Relaxed structures: Pt2Si on InGaAs2(110)

The contact is strained to fit the semiconductor's face, in one or more orientations, and the learned potential PET-MAD chose the terminations. DFT then relaxed each cell, with the semiconductor's middle held.

A periodic cell with two interfaces (As26Ga14In16Pt28Si11), relaxed in r2SCAN:
95
Lattice="4.1541 5.9201 0 -4.1541 5.9201 0 -2.0915 -1.9169 41.2522" pbc="T T T"
Ga -4.154 5.92 1.038
Ga 0 5.92 1.038
As -2.077 7.283 1.038
As 2.077 7.283 1.038
In -2.077 2.96 3.116
As 0 4.557 3.116
In -2.077 8.88 3.116
As 0 10.477 3.116
Ga -4.154 5.92 5.193
Ga 0 5.92 5.193
As -2.077 7.283 5.193
As 2.077 7.283 5.193
As -0.002 4.551 7.235
As -0.002 10.435 7.189
In -2.067 2.923 7.34
In -2.092 8.843 7.339
Ga -4.157 5.891 9.202
Ga -0.003 5.93 9.272
As -2.105 7.27 9.453
As 2.098 7.27 9.453
As -0.006 10.274 11.095
As -0.006 4.552 11.28
In -2.037 2.867 11.72
In -2.129 8.787 11.72
In -4.161 5.904 13.196
Ga -0.006 5.927 13.36
Pt -2.06 1.518 14.196
Pt -2.108 7.439 14.196
Ga -0.006 8.899 14.365
Pt -1.97 4.424 14.471
Pt 1.959 4.424 14.472
Si -0.006 2.965 14.564
Si -2.079 5.964 16.305
Si 2.066 5.965 16.305
Pt -0.006 1.453 16.366
Pt -4.16 4.52 16.388
Pt -0.006 7.368 16.364
Pt -0.006 4.49 16.456
Pt -2.084 1.527 18.268
Si -0.006 2.978 18.312
Pt -2.096 4.457 18.278
Pt 2.084 4.457 18.278
Pt -2.082 7.448 18.268
Si -0.006 8.912 18.253
Pt -0.006 1.466 20.186
Pt -4.16 4.464 20.206
Pt -0.006 4.514 20.189
Si -2.084 5.946 20.193
Si 2.072 5.946 20.193
Pt -0.006 7.432 20.19
Pt -2.08 1.538 22.096
Si -0.006 2.991 22.104
Pt -2.081 4.436 22.093
Pt 2.068 4.436 22.093
Pt -2.087 7.457 22.095
Si -0.006 8.904 22.154
Pt -0.006 1.448 23.982
Pt -4.16 4.499 23.993
Pt -0.006 4.528 23.969
Si -2.079 5.947 23.991
Si 2.067 5.947 23.991
Pt -0.006 7.403 24.021
Pt -2.146 4.477 25.944
Pt 2.133 4.477 25.944
Pt -2.133 1.43 26.004
Pt -2.034 7.349 26.004
In -0.006 2.977 26.275
In -4.16 5.917 27.146
In -0.006 5.93 27.126
As -2.908 2.974 27.768
As -1.259 8.894 27.768
As -0.008 5.227 29.701
As -4.162 5.512 29.812
Ga -2.18 4.017 29.957
Ga 2.165 4.017 29.957
In -0.01 6.868 31.805
In -0.01 1.132 31.912
As -2.142 2.622 31.962
As -2.032 8.541 31.962
Ga -2.106 4.01 34.009
Ga 2.083 4.009 34.009
As -4.166 5.398 33.956
As -0.012 5.356 33.951
In -0.014 1.043 36.059
As -2.091 2.64 36.059
In -0.014 6.963 36.059
As -2.091 8.561 36.059
Ga -2.091 4.003 38.137
Ga 2.063 4.003 38.137
As -4.169 5.366 38.137
As -0.014 5.366 38.137
In -0.014 1.043 40.214
As -2.091 2.64 40.214
In -0.014 6.963 40.214
As -2.091 8.561 40.214

A periodic cell with two interfaces (As53Ga28In28Pt60Si24), relaxed in r2SCAN:
193
Lattice="0 5.9201 0 -16.6166 0 0 -6.2696 -2.5491 41.9342" pbc="T T T"
Ga -16.617 0 1.038
Ga -12.462 0 1.038
Ga -8.308 0 1.038
Ga -4.154 0 1.038
As -14.54 1.363 1.038
As -10.385 1.363 1.038
As -6.231 1.363 1.038
As -2.077 1.363 1.038
In -14.54 2.96 3.116
In -10.385 2.96 3.116
In -6.231 2.96 3.116
In -2.077 2.96 3.116
As -16.617 4.557 3.116
As -12.462 4.557 3.116
As -8.308 4.557 3.116
As -4.154 4.557 3.116
Ga -16.617 0 5.193
Ga -12.462 0 5.193
Ga -8.308 0 5.193
Ga -4.154 0 5.193
As -14.54 1.363 5.193
As -10.385 1.363 5.193
As -6.231 1.363 5.193
As -2.077 1.363 5.193
As -12.427 4.538 7.229
As -8.31 4.522 7.183
As -4.192 4.538 7.226
In -14.516 2.961 7.272
In -2.1 2.963 7.27
As -16.616 4.553 7.263
In -10.366 2.913 7.35
In -6.253 2.914 7.35
Ga -8.31 -0.032 9.2
Ga -12.271 -0.017 9.268
Ga -4.349 -0.014 9.262
Ga -16.614 0.104 9.259
As -14.441 1.319 9.333
As -2.173 1.316 9.326
As -10.301 1.402 9.525
As -6.32 1.405 9.527
As -8.316 4.274 11.05
In -2.202 3.188 11.134
In -14.408 3.179 11.157
As -12.113 4.437 11.23
As -4.506 4.429 11.21
As -16.612 4.613 11.27
In -10.17 2.599 12.077
In -6.456 2.604 12.079
Ga -8.317 -0.477 13.105
Ga -5.152 -0.51 13.345
Ga -11.475 -0.511 13.374
Ga -16.609 -0.575 13.6
As -13.992 2.383 13.645
As -2.611 2.382 13.61
Pt -9.765 1.079 14.495
Pt -6.854 1.073 14.491
Pt -6.866 3.98 14.736
Pt -9.751 3.983 14.76
Pt -4.085 0.981 15.01
Pt -4.071 3.879 15.021
Pt -17.967 0.918 15.13
Pt -15.26 0.914 15.146
Pt -12.522 0.982 15.056
Pt -12.538 3.881 15.065
Pt -17.975 3.868 15.154
Pt -15.252 3.874 15.17
Si -8.312 -0.455 16.054
Si -5.584 2.46 16.25
Si -11.029 2.458 16.293
Si -13.836 -0.533 16.505
Si -2.777 -0.537 16.466
Si -16.614 2.413 16.591
Pt -9.682 0.947 17.601
Pt -6.939 0.954 17.561
Pt -6.942 3.954 17.631
Pt -9.682 3.955 17.668
Pt -4.173 0.982 17.815
Pt -4.17 3.894 17.832
Pt -12.443 0.983 17.873
Pt -12.448 3.896 17.886
Pt -18.008 0.928 17.985
Pt -15.225 0.933 18.004
Pt -18.004 3.924 17.992
Pt -15.227 3.922 18.012
Si -8.308 2.441 19.03
Si -5.562 -0.518 19.11
Si -11.058 -0.517 19.168
Si -19.403 2.433 19.299
Si -13.834 2.435 19.344
Si -16.617 -0.53 19.416
Pt -9.691 0.982 20.517
Pt -6.931 0.972 20.463
Pt -9.689 3.914 20.539
Pt -6.936 3.917 20.488
Pt -4.164 0.936 20.626
Pt -4.165 3.937 20.628
Pt -12.45 0.945 20.699
Pt -12.452 3.938 20.697
Pt -18.006 0.967 20.806
Pt -15.23 0.964 20.826
Pt -18.006 3.9 20.81
Pt -15.228 3.907 20.832
Si -8.309 -0.509 21.941
Si -5.549 2.441 21.981
Si -19.401 -0.526 22.148
Si -11.064 2.45 22.061
Si -13.837 -0.519 22.189
Si -16.622 2.434 22.269
Pt -6.926 0.955 23.316
Pt -6.924 3.934 23.317
Pt -9.685 0.956 23.397
Pt -4.169 0.972 23.43
Pt -9.682 3.947 23.394
Pt -4.166 3.896 23.428
Pt -12.448 0.976 23.515
Pt -12.449 3.921 23.511
Pt -18.011 0.93 23.633
Pt -15.234 0.933 23.648
Pt -18.011 3.93 23.64
Pt -15.234 3.939 23.654
Si -8.272 2.45 24.828
Si -5.539 -0.533 24.884
Si -11.056 -0.504 24.962
Si -19.427 2.431 25.014
Si -13.84 2.439 25.029
Si -16.635 -0.545 25.165
Pt -6.951 0.953 26.156
Pt -4.225 0.971 26.247
Pt -6.943 3.916 26.165
Pt -12.376 1.035 26.341
Pt -9.677 1.027 26.277
Pt -12.382 3.875 26.323
Pt -9.671 3.904 26.254
Pt -4.223 3.886 26.254
Pt -18.024 0.966 26.456
Pt -15.234 0.979 26.46
Pt -18.027 3.849 26.471
Pt -15.235 3.844 26.477
As -10.949 2.497 27.872
In -8.208 -0.484 28.009
In -19.712 -0.497 28.132
In -13.656 -0.493 28.126
In -5.685 2.373 28.073
As -17.874 2.401 28.498
As -15.461 2.397 28.506
As -16.638 -0.893 30.327
As -8.335 -1.316 30.449
Ga -10.548 3.358 30.364
As -20.645 -1.171 30.51
As -12.672 -1.197 30.457
Ga -6.137 3.256 30.482
Ga -18.53 3.516 30.797
Ga -14.783 3.476 30.788
In -12.528 0.435 32.541
In -8.352 0.414 32.468
As -10.447 2.016 32.486
In -16.653 0.336 32.614
In -20.746 0.458 32.563
As -6.246 1.997 32.597
As -18.657 2.007 32.704
As -14.624 1.98 32.697
As -20.812 -1.17 34.64
As -12.489 -1.172 34.631
As -8.354 -1.161 34.606
Ga -10.42 3.365 34.63
As -16.648 -1.206 34.707
Ga -18.736 3.394 34.719
Ga -14.564 3.386 34.711
Ga -6.275 3.376 34.664
In -20.809 0.411 36.742
In -16.655 0.411 36.742
In -12.501 0.411 36.742
In -8.347 0.411 36.742
As -18.732 2.008 36.742
As -14.578 2.008 36.742
As -10.424 2.008 36.742
As -6.27 2.008 36.742
As -20.809 -1.186 38.819
As -16.655 -1.186 38.819
As -12.501 -1.186 38.819
As -8.347 -1.186 38.819
Ga -18.732 3.371 38.819
Ga -14.578 3.371 38.819
Ga -10.424 3.371 38.819
Ga -6.27 3.371 38.819
In -20.809 0.411 40.896
In -16.655 0.411 40.896
In -12.501 0.411 40.896
In -8.347 0.411 40.896
As -18.732 2.008 40.896
As -14.578 2.008 40.896
As -10.424 2.008 40.896
As -6.27 2.008 40.896

A periodic cell with two interfaces (As54Ga28In28Pt61Si24), relaxed in r2SCAN:
195
Lattice="8.3083 0 0 0 11.8402 0 -2.8382 0.431 42.2193" pbc="T T T"
As 2.077 1.363 1.038
As 6.231 1.363 1.038
Ga 0 5.92 1.038
Ga 4.154 5.92 1.038
As 2.077 7.283 1.038
As 6.231 7.283 1.038
Ga 0 11.84 1.038
Ga 4.154 11.84 1.038
In 2.077 2.96 3.116
In 6.231 2.96 3.116
As 0 4.557 3.116
As 4.154 4.557 3.116
In 2.077 8.88 3.116
In 6.231 8.88 3.116
As 0 10.478 3.116
As 4.154 10.478 3.116
As 2.077 1.363 5.193
As 6.231 1.363 5.193
Ga 0 5.92 5.193
Ga 4.154 5.92 5.193
As 2.077 7.283 5.193
As 6.231 7.283 5.193
Ga 0 11.84 5.193
Ga 4.154 11.84 5.193
In 2.081 3.006 7.248
As 0.016 10.384 7.198
As 4.17 10.44 7.225
In 6.254 3.001 7.274
As 0.013 4.622 7.279
As 4.168 4.59 7.285
In 2.12 8.824 7.323
In 6.223 8.826 7.319
As 2.067 1.267 9.206
Ga -0.004 11.764 9.213
As 6.271 1.288 9.258
Ga 0.051 6.05 9.331
Ga 4.175 11.83 9.252
Ga 4.189 5.894 9.416
As 2.16 7.337 9.505
As 6.228 7.313 9.489
In 2.079 2.901 11.196
As 0.036 4.517 11.205
As 4.295 4.25 11.319
As 0.01 10.53 11.325
In 6.465 2.695 11.438
As 4.151 10.691 11.418
In 6.185 8.932 11.626
In 2.124 8.933 11.676
Ga -0.329 11.644 13.488
As 4.101 8.004 13.609
As 1.386 2.072 13.663
Ga -0.192 4.433 13.658
Ga 4.146 4.382 13.735
As -0.044 8.006 13.669
Ga 4.177 11.75 13.661
Pt 7.234 2.102 13.94
Pt 2.128 0.174 15.108
Pt 4.247 2.123 15.141
Pt 2.085 4.044 15.14
Pt 1.998 8.042 15.235
Pt 6.096 4.211 15.288
Pt -0.02 6.143 15.345
Pt 4.11 6.257 15.339
Pt 6.24 8.049 15.255
Pt 4.111 9.823 15.302
Pt -0.011 9.974 15.277
Pt 6.084 11.86 15.268
Si 6.357 2.118 16.478
Si 2.202 2.111 16.584
Si 2.058 6.057 16.634
Si 2.057 10.032 16.607
Si 6.229 6.108 16.701
Si 6.245 9.981 16.682
Pt 0.054 2.124 17.953
Pt 4.212 2.124 18.046
Pt 2.106 4.087 18.077
Pt 6.266 4.067 18.126
Pt 0.018 6.062 18.147
Pt 4.174 6.065 18.139
Pt 2.101 8.048 18.135
Pt 0.025 10.025 18.129
Pt 4.175 10.024 18.116
Pt 2.105 11.997 18.072
Pt 6.269 12.019 18.098
Pt 6.251 8.05 18.169
Si 0.034 4.056 19.488
Si 4.187 4.08 19.502
Si 0.04 8.045 19.547
Si 4.17 8.045 19.543
Si 0.028 12.028 19.48
Si 4.189 12.004 19.49
Pt 0.045 2.121 20.932
Pt 4.201 2.119 20.929
Pt 2.111 4.089 20.91
Pt 6.273 4.094 20.939
Pt 2.108 11.987 20.918
Pt 6.273 11.984 20.91
Pt 0.037 6.053 20.985
Pt 4.188 6.053 20.984
Pt 2.112 8.04 20.961
Pt 6.262 8.037 20.969
Pt 0.04 10.028 20.987
Pt 4.188 10.03 20.961
Si 6.281 2.114 22.35
Si 2.127 2.112 22.354
Si 2.112 6.064 22.39
Si 6.267 6.067 22.398
Si 2.113 10.017 22.389
Si 6.274 10.007 22.374
Pt 4.199 2.119 23.742
Pt 6.28 11.981 23.748
Pt 0.047 2.111 23.753
Pt 2.11 4.08 23.776
Pt 6.274 4.078 23.797
Pt 0.034 6.069 23.812
Pt 4.186 6.05 23.812
Pt 2.112 8.042 23.821
Pt 6.264 8.041 23.825
Pt 0.041 10.003 23.814
Pt 4.197 10.009 23.758
Pt 2.116 11.989 23.813
Si 4.189 11.994 25.227
Si 0.023 4.087 25.253
Si 4.189 4.063 25.268
Si 0.018 8.025 25.303
Si 4.179 8.023 25.28
Si 0.056 11.989 25.278
Pt 6.295 11.973 26.524
Pt 0.115 2.127 26.619
Pt 4.251 2.089 26.626
Pt 6.264 4.109 26.632
Pt 2.109 4.151 26.593
Pt 4.239 10.004 26.574
Pt 4.165 6.043 26.699
Pt -0.017 6.052 26.714
Pt 2.111 7.976 26.663
Pt 6.248 7.991 26.679
Pt 0.08 9.992 26.662
Pt 2.145 11.918 26.678
As 1.984 6.024 28.199
As 6.172 5.999 28.208
In -1.886 2.129 28.432
In 2.205 2.238 28.409
In -1.846 9.909 28.622
As 1.091 10.898 28.797
Pt 4.592 11.866 28.812
In 3.149 9.35 28.899
As -0.63 8.098 30.57
As 3.195 1.534 30.711
Ga 1.4 6.562 30.702
Ga 5.781 6.545 30.76
As -0.951 1.803 30.887
As 3.581 7.74 30.858
Ga 1.041 0.364 30.961
Ga 5.538 11.993 31.013
In 3.408 3.396 32.662
As 1.345 5.049 32.741
As 5.49 5.037 32.756
In -0.742 3.478 32.881
In -0.776 9.214 32.924
In 3.355 9.307 32.942
As 1.244 10.849 32.992
As 5.458 10.813 33.099
As -0.742 1.832 34.935
As 3.402 1.874 34.867
Ga 1.323 6.301 34.922
Ga 5.443 6.316 34.926
Ga 1.34 0.468 34.975
Ga 5.468 0.498 35.01
As -0.77 7.639 34.984
As 3.372 7.679 34.98
In -0.761 3.391 37.027
In 3.393 3.391 37.027
As 1.316 4.988 37.027
As 5.47 4.988 37.027
In -0.761 9.311 37.027
In 3.393 9.311 37.027
As 1.316 10.908 37.027
As 5.47 10.908 37.027
Ga 1.316 0.431 39.104
Ga 5.47 0.431 39.104
As -0.761 1.794 39.104
As 3.393 1.794 39.104
Ga 1.316 6.351 39.104
Ga 5.47 6.351 39.104
As -0.761 7.714 39.104
As 3.393 7.714 39.104
In -0.761 3.391 41.181
In 3.393 3.391 41.181
As 1.316 4.988 41.181
As 5.47 4.988 41.181
In -0.761 9.311 41.181
In 3.393 9.311 41.181
As 1.316 10.908 41.181
As 5.47 10.908 41.181

A periodic cell with two interfaces (As55Ga28In28Pt60Si24), relaxed in r2SCAN:
195
Lattice="8.3083 0 0 0 11.8402 0 -1.1063 0.3772 42.2706" pbc="T T T"
As 2.077 1.363 1.038
As 6.231 1.363 1.038
Ga 0 5.92 1.038
Ga 4.154 5.92 1.038
As 2.077 7.283 1.038
As 6.231 7.283 1.038
Ga 0 11.84 1.038
Ga 4.154 11.84 1.038
In 2.077 2.96 3.116
In 6.231 2.96 3.116
As 0 4.557 3.116
As 4.154 4.557 3.116
In 2.077 8.88 3.116
In 6.231 8.88 3.116
As 0 10.478 3.116
As 4.154 10.478 3.116
As 2.077 1.363 5.193
As 6.231 1.363 5.193
Ga 0 5.92 5.193
Ga 4.154 5.92 5.193
As 2.077 7.283 5.193
As 6.231 7.283 5.193
Ga 0 11.84 5.193
Ga 4.154 11.84 5.193
In 2.074 3.003 7.249
As 0.013 10.382 7.196
As 4.165 10.437 7.223
In 6.249 2.998 7.278
As 0.008 4.621 7.28
As 4.162 4.587 7.288
In 2.115 8.824 7.325
In 6.219 8.829 7.318
As 2.062 1.267 9.206
Ga -0.007 11.763 9.211
Ga 4.168 11.827 9.249
As 6.263 1.284 9.261
Ga 0.037 6.054 9.33
Ga 4.181 5.9 9.417
As 2.146 7.342 9.512
As 6.217 7.324 9.487
In 2.074 2.9 11.197
As 0.029 4.514 11.197
As 4.289 4.249 11.309
As 0.006 10.532 11.326
In 6.459 2.695 11.438
As 4.155 10.694 11.419
In 6.185 8.93 11.632
In 2.122 8.941 11.686
Ga -0.326 11.647 13.491
As 4.117 8.009 13.622
As 1.389 2.066 13.664
Ga -0.194 4.434 13.651
Ga 4.148 4.381 13.729
As -0.051 8 13.672
Ga 4.185 11.751 13.669
Pt 7.234 2.103 13.936
Pt 2.131 0.168 15.106
Pt 4.247 2.125 15.141
Pt 2.085 4.044 15.135
Pt 2.001 8.045 15.238
Pt 6.096 4.211 15.282
Pt -0.017 6.136 15.345
Pt 4.109 6.25 15.339
Pt 6.242 8.045 15.269
Pt 4.116 9.828 15.316
Pt -0.014 9.972 15.279
Pt 6.094 11.862 15.278
Si 6.351 2.122 16.478
Si 2.198 2.106 16.577
Si 2.059 6.059 16.63
Si 2.053 10.033 16.608
Si 6.23 6.105 16.703
Si 6.244 9.979 16.691
Pt 0.051 2.12 17.949
Pt 4.209 2.12 18.043
Pt 6.266 0.178 18.114
Pt 2.106 4.084 18.069
Pt 6.267 4.067 18.116
Pt 0.024 6.063 18.145
Pt 4.172 6.07 18.135
Pt 2.1 8.053 18.135
Pt 0.021 10.027 18.13
Pt 4.174 10.021 18.131
Pt 2.104 11.994 18.069
Pt 6.252 8.047 18.178
Si 0.032 0.188 19.482
Si 0.029 4.052 19.482
Si 4.189 4.082 19.494
Si 0.04 8.047 19.549
Si 4.192 12 19.496
Si 4.172 8.046 19.55
Pt 0.039 2.119 20.927
Pt 4.192 2.119 20.919
Pt 2.108 4.089 20.895
Pt 6.27 4.09 20.922
Pt 2.112 11.987 20.909
Pt 6.272 11.987 20.933
Pt 0.037 6.051 20.977
Pt 4.19 6.054 20.975
Pt 2.111 8.045 20.956
Pt 6.266 8.044 20.974
Pt 0.035 10.035 20.979
Pt 4.19 10.031 20.982
Si 2.111 2.112 22.335
Si 6.268 2.114 22.345
Si 2.114 6.066 22.371
Si 6.27 6.066 22.38
Si 2.11 10.023 22.385
Si 6.269 10.021 22.392
Pt 0.034 2.113 23.738
Pt 4.183 2.112 23.72
Pt 2.105 4.08 23.755
Pt 6.26 4.079 23.768
Pt 0.039 6.067 23.792
Pt 4.19 6.067 23.788
Pt 2.114 8.045 23.809
Pt 6.272 8.044 23.818
Pt 0.036 10.018 23.79
Pt 4.187 10.017 23.787
Pt 2.111 11.996 23.797
Pt 6.265 11.996 23.804
Si 0.023 4.084 25.225
Si 4.179 4.083 25.218
Si 0.038 8.022 25.266
Si 4.194 8.02 25.26
Si 0.039 12.007 25.262
Si 4.191 12.006 25.259
Pt -0.063 2.131 26.609
Pt 4.093 2.132 26.594
Pt 2.092 4.136 26.566
Pt 6.247 4.135 26.572
Pt 2.101 7.948 26.632
Pt 6.253 7.945 26.639
Pt -0.043 9.989 26.602
Pt 4.112 9.986 26.596
Pt 2.087 11.92 26.621
Pt 6.24 11.922 26.62
Pt 0.042 6.038 26.68
Pt 4.197 6.037 26.673
As 2.21 5.979 28.195
As 6.363 5.975 28.205
In 1.947 2.195 28.368
In 6.088 2.195 28.371
As 3.007 10.896 28.803
As 7.154 10.902 28.799
In 1.115 9.156 28.876
In 5.265 9.156 28.879
As 1.251 1.707 30.85
Ga 2.691 6.341 30.783
Ga 6.844 6.345 30.784
Ga 3.323 0.331 30.929
Ga 7.48 0.332 30.927
As 5.403 1.704 30.853
As 0.631 7.685 30.93
As 4.784 7.684 30.934
In 0.97 3.366 32.871
In 5.124 3.365 32.872
As 3.023 4.951 32.852
As 7.177 4.951 32.85
In 0.997 9.262 32.998
In 5.153 9.263 32.999
As 3.096 10.838 32.99
As 7.252 10.84 32.989
Ga 3.033 0.405 35.022
Ga 7.187 0.404 35.022
As 0.95 1.769 34.969
As 5.104 1.768 34.97
Ga 3.064 6.273 34.983
Ga 7.218 6.273 34.983
As 0.994 7.627 35.023
As 5.149 7.627 35.023
In 0.971 3.337 37.078
In 5.125 3.337 37.078
As 3.048 4.935 37.078
As 7.202 4.935 37.078
In 0.971 9.257 37.078
In 5.125 9.257 37.078
As 3.048 10.855 37.078
As 7.202 10.855 37.078
Ga 3.048 0.377 39.155
Ga 7.202 0.377 39.155
As 0.971 1.74 39.155
As 5.125 1.74 39.155
Ga 3.048 6.297 39.155
Ga 7.202 6.297 39.155
As 0.971 7.66 39.155
As 5.125 7.66 39.155
In 0.971 3.337 41.232
In 5.125 3.337 41.232
As 3.048 4.935 41.232
As 7.202 4.935 41.232
In 0.971 9.257 41.232
In 5.125 9.257 41.232
As 3.048 10.855 41.232
As 7.202 10.855 41.232
